Relaxed surfaces of CoMn (P4/nmm)

Miller indices refer to the conventional cell with roughly a = 2.9 Å, c = 5.8 Å. A slab's termination, or an adsorbate's site, needn't be the most stable one. Unless it was free, the lattice is the bulk crystal's, which may come from another functional.

A (001) slab with OH added as an adsorbate (Co16HMn16O, net moment 0.4 μB), relaxed in RPBE with the first 20 atoms held:
34
Lattice="5.8224 0 0 0 5.8224 0 0 0 24.4866" pbc="T T F"
Mn 0.728 0.728 5.941
Mn 3.639 0.728 5.941
Mn 0.728 3.639 5.941
Mn 3.639 3.639 5.941
Co 2.183 2.183 7.429
Co 5.095 2.183 7.429
Co 2.183 5.095 7.429
Co 5.095 5.095 7.429
Co 0.728 0.728 8.812
Co 3.639 0.728 8.812
Co 0.728 3.639 8.812
Co 3.639 3.639 8.812
Mn 2.183 2.183 10.29
Mn 5.095 2.183 10.29
Mn 2.183 5.095 10.29
Mn 5.095 5.095 10.29
Mn 0.728 0.728 11.696
Mn 3.639 0.728 11.696
Mn 0.728 3.639 11.696
Mn 3.639 3.639 11.696
Co 2.186 2.182 13.192
Co 5.092 2.182 13.192
Co 2.202 5.095 13.195
Co 5.076 5.095 13.195
Co 0.728 0.728 14.524
Co 0.728 3.636 14.52
Co 3.639 0.771 14.578
Co 3.639 3.595 14.575
Mn 2.187 5.093 16.008
Mn 5.091 5.093 16.008
Mn 2.127 2.189 16.196
Mn 5.151 2.189 16.196
O 0.728 2.263 17.704
H 0.728 1.491 18.296
